Relaxed structures: I4/mmm TaNi2(110) on Pnma InSbS3(001)

4 cells of TaNi2(110) on 2 of InSbS3(001), with [3-31] along [010]; the film is strained by +3.9% and −0.9% in the plane and −0.9% along its normal. The learned potential PET-MAD placed the film on the substrate, for up to three pairs of terminations. DFT then relaxed up to 6 Å on each side of the interface, with the rest of the substrate held and the rest of the film rigid, and the same atoms of each slab alone.

The interface (12 In, 48 Ni, 36 S, 12 Sb and 24 Ta atoms), relaxed in r2SCAN+rVV10:
132
Lattice="7.6539 0 0 0 9.3148 0 0 0 46.08" pbc="T T F"
S 2.871 7.647 7.139
S 6.698 7.647 7.139
Sb 0.962 9.114 8.07
Sb 4.789 9.114 8.07
S 0.959 4.524 8.264
S 4.786 4.524 8.264
In 2.874 5.961 9.152
In 6.701 5.961 9.152
S 2.869 1.451 9.707
S 6.696 1.451 9.707
S 0.961 7.773 10.129
S 4.788 7.773 10.129
In 0.961 3.293 10.486
In 4.788 3.293 10.486
S 2.876 4.712 11.425
S 6.703 4.712 11.425
Sb 2.871 0.223 11.892
Sb 6.698 0.223 11.892
S 0.957 1.771 12.63
S 4.784 1.771 12.63
S 0.957 6.428 13.789
S 4.784 6.428 13.789
Sb 2.87 4.899 14.571
Sb 6.697 4.899 14.571
S 2.87 0.031 14.985
S 6.697 0.031 14.985
In 0.957 7.915 15.941
In 4.784 7.915 15.941
S 0.957 3.176 16.319
S 4.784 3.176 16.319
S 2.87 6.138 16.766
S 6.697 6.138 16.766
In 2.87 1.4 17.144
In 6.697 1.4 17.144
S 0.957 9.284 18.1
S 4.784 9.284 18.1
Sb 0.957 4.416 18.515
Sb 4.784 4.416 18.515
S 2.87 2.887 19.297
S 6.697 2.887 19.297
S 2.87 7.544 20.455
S 6.697 7.544 20.455
Sb 4.748 9.015 21.269
Sb 0.974 9.012 21.381
S 4.806 4.508 21.92
S 0.983 4.494 21.99
In 6.715 6.063 22.528
In 2.869 6.021 22.828
S 2.94 1.247 23.25
S 4.82 7.658 23.359
S 6.773 1.539 23.477
S 0.881 7.69 23.481
In 1.181 2.859 23.93
In 4.71 2.889 23.855
S 3.001 4.677 25.103
Sb 2.793 8.044 26.034
Sb 5.554 8.945 25.999
S 1.13 2.118 26.542
S 5.042 2.344 26.521
S 6.955 5.455 26.468
Ta 3.167 5.558 27.663
Ta 3.15 0.937 27.91
Ta 6.988 3.312 27.854
Ta 7.094 7.724 28.025
Ni 4.455 7.898 28.122
Ni 0.521 0.857 28.216
Ni 5.688 0.917 28.184
Ni 1.856 3.282 28.218
Ni 0.756 5.542 28.174
Ni 5.586 5.638 28.197
Ni 4.29 3.373 28.253
Ni 1.838 7.986 28.272
Ni 2.881 4.271 30.132
Ni 4.148 6.526 30.122
Ni 4.1 1.886 30.197
Ni 6.662 1.967 30.163
Ni 0.307 4.195 30.169
Ni 6.706 6.572 30.242
Ni 0.309 8.859 30.222
Ni 2.878 8.944 30.218
Ta 5.389 8.915 30.232
Ta 1.554 1.905 30.273
Ta 5.413 4.242 30.272
Ta 1.617 6.56 30.251
Ni 1.067 0.677 32.435
Ta 3.59 0.713 32.417
Ni 6.177 0.689 32.392
Ni 2.323 3.043 32.395
Ni 4.882 3.005 32.432
Ta 7.407 3.033 32.413
Ni 1.052 5.335 32.407
Ta 3.583 5.371 32.408
Ni 6.148 5.356 32.44
Ni 2.327 7.682 32.425
Ni 4.862 7.676 32.406
Ta 7.406 7.681 32.425
Ta 1.672 1.867 34.605
Ni 4.217 1.868 34.605
Ni 6.783 1.866 34.605
Ni 0.39 4.197 34.605
Ni 2.956 4.194 34.605
Ta 5.499 4.195 34.605
Ta 1.672 6.524 34.605
Ni 4.217 6.525 34.605
Ni 6.783 6.523 34.605
Ni 0.39 8.854 34.605
Ni 2.956 8.852 34.605
Ta 5.499 8.853 34.605
Ni 1.038 0.73 36.809
Ta 3.58 0.706 36.793
Ni 6.118 0.686 36.805
Ni 2.291 3.015 36.805
Ta 7.407 3.035 36.793
Ni 4.865 3.059 36.809
Ni 6.118 5.344 36.805
Ni 1.038 5.387 36.809
Ta 3.58 5.364 36.793
Ni 2.291 7.673 36.805
Ni 4.865 7.716 36.809
Ta 7.407 7.692 36.793
Ni 4.213 1.843 38.887
Ta 1.67 1.871 38.946
Ni 6.781 1.892 38.887
Ni 0.387 4.172 38.887
Ni 2.954 4.221 38.887
Ta 5.497 4.2 38.946
Ta 1.67 6.529 38.946
Ni 4.213 6.5 38.887
Ni 6.781 6.549 38.887
Ni 0.387 8.829 38.887
Ni 2.954 8.878 38.887
Ta 5.497 8.857 38.946

The strained slab of I4/mmm TaNi2(110) alone (48 Ni and 24 Ta atoms), relaxed in r2SCAN+rVV10:
72
Lattice="7.6539 0 0 0 9.3148 0 0 0 24" pbc="T T F"
Ta 3.537 0.711 6.527
Ta 7.364 3.04 6.528
Ta 3.537 5.369 6.527
Ta 7.364 7.698 6.527
Ni 0.984 0.74 6.631
Ni 6.081 0.69 6.629
Ni 2.254 3.019 6.629
Ni 4.811 3.068 6.631
Ni 6.081 5.348 6.629
Ni 0.984 5.397 6.631
Ni 2.254 7.676 6.629
Ni 4.811 7.726 6.631
Ni 4.196 1.818 8.682
Ta 1.642 1.869 8.708
Ni 6.765 1.901 8.683
Ni 0.369 4.147 8.682
Ni 2.937 4.23 8.683
Ta 5.469 4.198 8.708
Ta 1.642 6.527 8.708
Ni 4.196 6.475 8.682
Ni 6.764 6.559 8.682
Ni 0.369 8.804 8.682
Ni 2.937 8.887 8.682
Ta 5.469 8.855 8.708
Ni 0.959 0.724 10.903
Ta 3.526 0.714 10.907
Ni 6.064 0.729 10.905
Ta 7.353 3.043 10.907
Ni 2.237 3.057 10.905
Ni 4.786 3.053 10.902
Ni 0.96 5.381 10.903
Ta 3.527 5.372 10.907
Ni 6.064 5.386 10.904
Ni 2.237 7.715 10.904
Ni 4.787 7.71 10.903
Ta 7.354 7.7 10.907
Ta 1.633 1.869 13.093
Ni 4.178 1.871 13.092
Ni 6.744 1.868 13.093
Ni 0.351 4.199 13.092
Ni 2.917 4.197 13.093
Ta 5.46 4.198 13.093
Ta 1.633 6.527 13.093
Ni 4.178 6.528 13.092
Ni 6.744 6.526 13.093
Ni 0.351 8.857 13.092
Ni 2.917 8.854 13.093
Ta 5.46 8.855 13.093
Ni 0.999 0.732 15.296
Ta 3.542 0.709 15.281
Ni 6.079 0.689 15.292
Ni 2.252 3.018 15.292
Ta 7.369 3.038 15.281
Ni 4.826 3.061 15.296
Ni 6.079 5.346 15.292
Ni 0.999 5.39 15.296
Ta 3.542 5.366 15.281
Ni 2.252 7.675 15.292
Ni 4.826 7.718 15.296
Ta 7.369 7.695 15.281
Ni 4.175 1.846 17.374
Ta 1.631 1.874 17.433
Ni 6.742 1.894 17.374
Ni 0.348 4.174 17.374
Ni 2.915 4.223 17.374
Ta 5.458 4.202 17.433
Ta 1.631 6.531 17.433
Ni 4.175 6.503 17.374
Ni 6.742 6.552 17.374
Ni 0.348 8.832 17.374
Ni 2.915 8.88 17.374
Ta 5.458 8.86 17.433
